Relaxed surfaces of Ni8Al (I4/mmm)

Miller indices refer to the conventional cell with roughly a = 7.5 Å, c = 3.5 Å. A slab's termination, or an adsorbate's site, needn't be the most stable one. Unless it was free, the lattice is the bulk crystal's, which may come from another functional.

A (301) slab (5 Al and 40 Ni atoms, net moment 23.9 μB), relaxed in r2SCAN:
45
Lattice="7.4108 0 0 3.7054 6.4334 0 0 0 22.0749" pbc="T T F"
Al 3.705 0.72 6.931
Ni 1.218 0.705 7.037
Ni 6.193 0.705 7.037
Ni 2.454 2.874 7.027
Ni 4.957 2.874 7.027
Ni 7.411 2.866 7.039
Ni 3.705 5.001 7.023
Ni 6.174 4.984 7.025
Ni 8.648 4.984 7.025
Ni 2.473 1.417 9.021
Ni 4.938 1.417 9.021
Ni 7.411 1.438 9.008
Al 3.705 3.571 9.03
Ni 6.187 3.57 9.03
Ni 8.635 3.57 9.03
Ni 4.951 5.72 9.001
Ni 7.411 5.721 9.024
Ni 9.87 5.72 9.001
Al 0 0 11.037
Ni 2.481 0 11.037
Ni 4.93 0 11.037
Ni 1.245 2.148 11.033
Ni 3.705 2.136 11.042
Ni 6.165 2.148 11.033
Ni 4.951 4.285 11.042
Ni 7.411 4.298 11.033
Ni 9.871 4.285 11.042
Ni 2.481 2.863 13.045
Ni 4.929 2.863 13.045
Al 7.411 2.862 13.045
Ni 1.246 0.714 13.073
Ni 3.705 0.712 13.051
Ni 6.165 0.714 13.073
Ni 3.705 4.995 13.067
Ni 6.179 5.016 13.054
Ni 8.643 5.016 13.054
Ni 2.468 1.449 15.05
Ni 4.942 1.449 15.05
Ni 3.705 3.567 15.035
Ni 6.159 3.56 15.048
Ni 8.662 3.56 15.048
Ni 4.923 5.728 15.038
Ni 9.899 5.728 15.038
Ni 7.411 1.433 15.052
Al 7.411 5.713 15.144

A (301) slab with O added as an adsorbate (5 Al, 40 Ni and 1 O atoms, net moment 23.2 μB), relaxed in r2SCAN with the first 27 atoms held:
46
Lattice="7.4108 0 0 3.7054 6.4334 0 0 0 22.0749" pbc="T T F"
Al 3.705 0.72 5.681
Ni 1.218 0.705 5.787
Ni 6.193 0.705 5.787
Ni 2.454 2.874 5.777
Ni 4.957 2.874 5.777
Ni 7.411 2.866 5.789
Ni 3.705 5.001 5.773
Ni 6.174 4.984 5.775
Ni 8.648 4.984 5.775
Ni 2.473 1.417 7.771
Ni 4.938 1.417 7.771
Ni 7.411 1.438 7.758
Al 3.705 3.571 7.78
Ni 6.187 3.57 7.78
Ni 8.635 3.57 7.78
Ni 4.951 5.72 7.751
Ni 7.411 5.721 7.774
Ni 9.87 5.72 7.751
Al 0 0 9.787
Ni 2.481 0 9.787
Ni 4.93 0 9.787
Ni 1.245 2.148 9.783
Ni 3.705 2.136 9.792
Ni 6.165 2.148 9.783
Ni 4.951 4.285 9.792
Ni 7.411 4.298 9.783
Ni 9.871 4.285 9.792
Ni 1.248 0.718 11.807
Ni 3.705 0.711 11.8
Ni 6.163 0.718 11.807
Ni 2.47 2.872 11.788
Ni 4.94 2.872 11.788
Al 7.411 2.871 11.817
Ni 3.705 4.988 11.8
Ni 6.188 5.016 11.831
Ni 8.634 5.016 11.831
Ni 2.463 1.441 13.771
Ni 4.948 1.441 13.771
Ni 7.411 1.39 13.787
Ni 3.705 3.557 13.757
Ni 4.901 5.751 13.76
Ni 9.921 5.751 13.76
Ni 6.115 3.545 13.868
Ni 8.707 3.545 13.868
Al 7.411 5.806 13.995
O 7.411 4.331 14.972

A (301) slab with O added as an adsorbate (5 Al, 40 Ni and 1 O atoms, net moment 23.3 μB), relaxed in r2SCAN with the first 27 atoms held:
46
Lattice="7.4108 0 0 3.7054 6.4334 0 0 0 22.0749" pbc="T T F"
Al 3.705 0.72 5.681
Ni 1.218 0.705 5.787
Ni 6.193 0.705 5.787
Ni 2.454 2.874 5.777
Ni 4.957 2.874 5.777
Ni 7.411 2.866 5.789
Ni 3.705 5.001 5.773
Ni 6.174 4.984 5.775
Ni 8.648 4.984 5.775
Ni 2.473 1.417 7.771
Ni 4.938 1.417 7.771
Ni 7.411 1.438 7.758
Al 3.705 3.571 7.78
Ni 6.187 3.57 7.78
Ni 8.635 3.57 7.78
Ni 4.951 5.72 7.751
Ni 7.411 5.721 7.774
Ni 9.87 5.72 7.751
Al 0 0 9.787
Ni 2.481 0 9.787
Ni 4.93 0 9.787
Ni 1.245 2.148 9.783
Ni 3.705 2.136 9.792
Ni 6.165 2.148 9.783
Ni 4.951 4.285 9.792
Ni 7.411 4.298 9.783
Ni 9.871 4.285 9.792
Ni 1.254 0.72 11.812
Ni 3.705 0.717 11.822
Ni 6.157 0.72 11.812
Ni 2.481 2.85 11.79
Ni 4.93 2.85 11.79
Al 7.411 2.86 11.781
Ni 3.705 4.996 11.791
Ni 6.187 5.02 11.823
Ni 8.634 5.02 11.823
Ni 7.411 1.437 13.784
Ni 6.161 3.538 13.784
Ni 8.661 3.538 13.784
Ni 3.705 3.598 13.756
Ni 4.895 5.698 13.753
Ni 9.926 5.698 13.753
Ni 2.431 1.452 13.874
Ni 4.979 1.452 13.874
Al 7.411 5.591 14.009
O 3.705 0.631 14.985
